Relaxed structures: Fm-3m Pt(111) on F-43m ZnS(111)A

7 cells of Pt(111) on 4 of ZnS(111)A, with [12-3] along [10-1]; the film is strained by +3.2% and +3.2% in the plane and −3.7% along its normal. The learned potential PET-MAD placed the film on the substrate, for up to three pairs of terminations. DFT then relaxed up to 6 Å on each side of the interface, with the rest of the substrate held and the rest of the film rigid, and the same atoms of each slab alone.

The interface (Pt42S32Zn32), relaxed in r2SCAN+rVV10:
106
Lattice="7.595 0 0 -3.7975 6.5775 0 0 0 50.4" pbc="T T F"
S 1.9 1.062 7.166
S -0.032 4.409 7.168
S 3.834 4.409 7.167
Zn -1.897 5.488 8.041
Zn 0.385 2.419 8.1
Zn 3.415 2.419 8.098
Zn 1.9 5.043 8.098
S -0.017 2.185 10.364
S 3.81 2.186 10.362
S -1.898 5.483 10.386
S 1.898 5.5 10.362
Zn -1.901 3.311 11.142
Zn -3.78 6.568 11.143
Zn -0.018 6.57 11.142
Zn 1.896 3.291 11.154
S 0 0 13.471
S 3.798 0 13.471
S -1.899 3.289 13.471
S 1.899 3.289 13.471
Zn 1.899 1.096 14.246
Zn 5.696 1.096 14.246
Zn 0 4.385 14.246
Zn 3.797 4.385 14.246
S 1.899 1.096 16.572
S 5.696 1.096 16.572
S 0 4.385 16.572
S 3.797 4.385 16.572
Zn 0 2.192 17.347
Zn 3.797 2.192 17.347
Zn -1.899 5.481 17.347
Zn 1.899 5.481 17.347
S 0 2.192 19.672
S 3.797 2.192 19.672
S -1.899 5.481 19.672
S 1.899 5.481 19.672
Zn 0 0 20.448
Zn 3.798 0 20.448
Zn -1.899 3.289 20.448
Zn 1.899 3.289 20.448
S 0 0 22.773
S 3.798 0 22.773
S -1.899 3.289 22.773
S 1.899 3.289 22.773
Zn 1.899 1.096 23.548
Zn 5.696 1.096 23.548
Zn 0 4.385 23.548
Zn 3.797 4.385 23.548
S 1.901 1.093 25.886
S 5.682 1.089 25.865
S 0.015 4.369 25.866
S 3.805 4.4 25.865
Zn -0.019 2.178 26.645
Zn 3.802 2.214 26.643
Zn -1.876 5.465 26.644
Zn 1.902 5.478 26.632
S -0.087 2.17 28.955
S 3.837 2.278 28.952
S -1.834 5.404 28.953
S 1.904 5.476 28.988
Zn 3.83 0.053 29.711
Zn 1.841 3.279 29.717
Zn -3.758 6.519 29.724
Zn -1.89 3.283 30.102
S 1.917 1.09 31.252
Pt 3.817 0.703 32.305
Pt 6.333 1.765 32.291
Pt 1.3 2.928 32.306
Pt 4.101 3.501 32.296
Pt -0.876 4.572 32.293
Pt 1.919 5.474 32.316
Pt -3.161 6.211 32.306
Pt 0.32 1.4 34.531
Pt 2.987 2.313 34.531
Pt -1.877 3.278 34.544
Pt -1.356 6.124 34.532
Pt 5.234 0.471 34.562
Pt 0.791 4.269 34.562
Pt 3.523 5.097 34.562
Pt 6.823 0.137 36.734
Pt 1.918 1.088 36.726
Pt 4.638 2.022 36.713
Pt -0.25 2.975 36.713
Pt 2.441 3.893 36.734
Pt -2.431 4.843 36.714
Pt 0.288 5.81 36.733
Pt 3.547 0.774 38.875
Pt 6.259 1.714 38.875
Pt 1.377 2.653 38.875
Pt 4.089 3.593 38.875
Pt -0.793 4.532 38.875
Pt 1.919 5.472 38.875
Pt -2.963 6.412 38.875
Pt 5.175 0.462 41.038
Pt 0.293 1.402 41.038
Pt 3.005 2.342 41.038
Pt -1.877 3.281 41.038
Pt 0.835 4.221 41.038
Pt 3.547 5.161 41.038
Pt -1.335 6.1 41.038
Pt 6.803 0.152 43.237
Pt 1.92 1.092 43.237
Pt 4.633 2.031 43.237
Pt -0.25 2.971 43.237
Pt 2.463 3.911 43.237
Pt -2.42 4.85 43.237
Pt 0.293 5.79 43.237

The strained slab of Fm-3m Pt(111) alone (Pt42), relaxed in r2SCAN+rVV10:
42
Lattice="7.595 0 0 -3.7975 6.5775 0 0 0 24" pbc="T T F"
Pt 3.549 0.776 6.579
Pt 6.262 1.716 6.579
Pt 1.379 2.655 6.58
Pt 4.092 3.595 6.579
Pt -0.791 4.535 6.58
Pt 1.922 5.474 6.579
Pt -2.961 6.414 6.579
Pt 5.175 0.459 8.783
Pt 0.292 1.399 8.783
Pt 3.005 2.338 8.783
Pt -1.878 3.278 8.783
Pt 0.835 4.218 8.783
Pt 3.547 5.157 8.783
Pt -1.335 6.097 8.783
Pt 6.804 0.144 10.933
Pt 1.922 1.084 10.933
Pt 4.634 2.023 10.933
Pt -0.248 2.963 10.933
Pt 2.464 3.903 10.933
Pt -2.418 4.842 10.933
Pt 0.294 5.782 10.933
Pt 3.55 0.772 13.084
Pt 6.262 1.712 13.084
Pt 1.38 2.652 13.084
Pt 4.092 3.591 13.084
Pt -0.79 4.531 13.084
Pt 1.922 5.471 13.084
Pt -2.96 6.41 13.084
Pt 5.178 0.461 15.246
Pt 0.296 1.4 15.246
Pt 3.008 2.34 15.246
Pt -1.874 3.28 15.246
Pt 0.838 4.219 15.246
Pt 3.551 5.159 15.246
Pt -1.332 6.099 15.246
Pt 6.806 0.151 17.445
Pt 1.923 1.09 17.445
Pt 4.636 2.03 17.445
Pt -0.246 2.97 17.445
Pt 2.466 3.909 17.445
Pt -2.416 4.849 17.445
Pt 0.296 5.788 17.445

The interface (Pt42S32Zn32), relaxed in r2SCAN+rVV10:
106
Lattice="7.595 0 0 -3.7975 6.5775 0 0 0 50.4" pbc="T T F"
Zn -0.002 6.574 7.164
S 3.798 4.388 7.897
S 1.969 1.057 7.982
S 5.622 1.058 7.974
S 0.003 4.468 7.994
Zn -0.002 2.191 8.565
Zn 3.796 2.352 8.877
Zn -2.036 5.405 8.882
Zn 2.04 5.409 8.88
S 0 2.194 10.972
S 3.797 2.2 11.175
S -1.904 5.479 11.181
S 1.905 5.481 11.177
Zn 0.001 0.033 11.892
Zn 3.798 0.003 11.898
Zn -1.873 3.274 11.89
Zn 1.873 3.276 11.889
S 0 0 14.217
S 3.798 0 14.217
S -1.899 3.289 14.217
S 1.899 3.289 14.217
Zn 1.899 1.096 14.992
Zn 5.696 1.096 14.992
Zn 0 4.385 14.992
Zn 3.797 4.385 14.992
S 1.899 1.096 17.317
S 5.696 1.096 17.317
S 0 4.385 17.317
S 3.797 4.385 17.317
Zn 0 2.192 18.093
Zn 3.797 2.192 18.093
Zn -1.899 5.481 18.093
Zn 1.899 5.481 18.093
S 0 2.192 20.418
S 3.797 2.192 20.418
S -1.899 5.481 20.418
S 1.899 5.481 20.418
Zn 0 0 21.193
Zn 3.798 0 21.193
Zn -1.899 3.289 21.193
Zn 1.899 3.289 21.193
S 0 0 23.519
S 3.798 0 23.519
S -1.899 3.289 23.519
S 1.899 3.289 23.519
Zn 1.899 1.096 24.294
Zn 5.696 1.096 24.294
Zn 0 4.385 24.294
Zn 3.797 4.385 24.294
S 1.858 1.13 26.6
S 5.711 1.058 26.587
S 3.833 4.385 26.606
S -0.005 4.415 26.677
Zn 3.809 2.169 27.278
Zn -0.053 2.2 27.409
Zn 1.958 5.47 27.413
Zn -1.921 5.551 27.436
S 3.89 2.046 29.544
S -0.04 1.964 29.758
S 2.111 5.378 29.781
S -2.03 5.575 29.787
Zn 1.903 3.124 30.049
Zn -1.816 3.328 30.229
Zn 0.075 6.307 30.204
Pt -0.584 1.744 32.201
Pt 2.552 5.528 32.207
Pt -2.294 6.36 32.203
Pt 4.194 0.867 32.439
Pt -0.127 4.56 32.414
Pt 2.046 2.71 32.505
Pt 4.712 3.619 32.492
Pt 7.48 0.18 34.44
Pt 2.558 1.071 34.584
Pt 5.368 2.063 34.58
Pt 0.378 3 34.615
Pt 3.085 4.007 34.613
Pt -1.755 4.906 34.607
Pt 0.979 5.837 34.574
Pt 5.873 0.506 36.717
Pt 0.95 1.416 36.723
Pt 3.669 2.38 36.713
Pt 4.197 5.228 36.73
Pt -0.65 6.145 36.749
Pt -1.23 3.332 36.759
Pt 1.48 4.264 36.75
Pt 4.212 0.818 38.89
Pt -0.67 1.757 38.89
Pt 2.042 2.697 38.89
Pt 4.755 3.637 38.89
Pt -0.128 4.576 38.89
Pt 2.585 5.516 38.89
Pt -2.298 6.455 38.89
Pt 7.466 0.193 41.052
Pt 2.584 1.132 41.052
Pt 5.296 2.072 41.052
Pt 0.414 3.012 41.052
Pt 3.126 3.951 41.052
Pt -1.756 4.891 41.052
Pt 0.956 5.831 41.052
Pt 5.836 0.508 43.251
Pt 0.954 1.448 43.251
Pt 3.666 2.387 43.251
Pt -1.216 3.327 43.251
Pt 1.496 4.266 43.251
Pt 4.208 5.206 43.251
Pt -0.674 6.146 43.251
